Relaxed surfaces of YBr2F (P63/mmc)

Miller indices refer to the conventional cell with roughly a = 4.0 Å, c = 14.7 Å. A slab's termination, or an adsorbate's site, needn't be the most stable one. Unless it was free, the lattice is the bulk crystal's, which may come from another functional.

A (0001) slab (4 Br, 2 F and 2 Y atoms), relaxed in r2SCAN+rVV10:
8
Lattice="3.9535 0 0 -1.9767 3.4238 0 0 0 26.1471" pbc="T T F"
Br 0 2.283 7.64
Y 0 0 9.568
F 1.977 1.141 9.569
Br 0 2.283 11.494
Br 1.977 1.141 14.653
Y 0 0 16.58
F 0 2.283 16.578
Br 1.977 1.141 18.507

A (0001) slab (8 Br, 4 F and 4 Y atoms), relaxed in r2SCAN+rVV10 with the first 8 atoms held:
16
Lattice="3.9535 0 0 -1.9767 3.4238 0 0 0 40.1382" pbc="T T F"
Br 1.977 1.141 14.646
Y 0 0 16.571
F 0 2.283 16.571
Br 1.977 1.141 18.497
Br 0 2.283 21.641
Y 0 0 23.567
F 1.977 1.141 23.567
Br 0 2.283 25.493
Br 0 2.283 7.64
Y 0 0 9.568
F 1.977 1.141 9.569
Br 0 2.283 11.494
Br 1.977 1.141 28.644
Y 0 0 30.571
F 0 2.283 30.569
Br 1.977 1.141 32.498
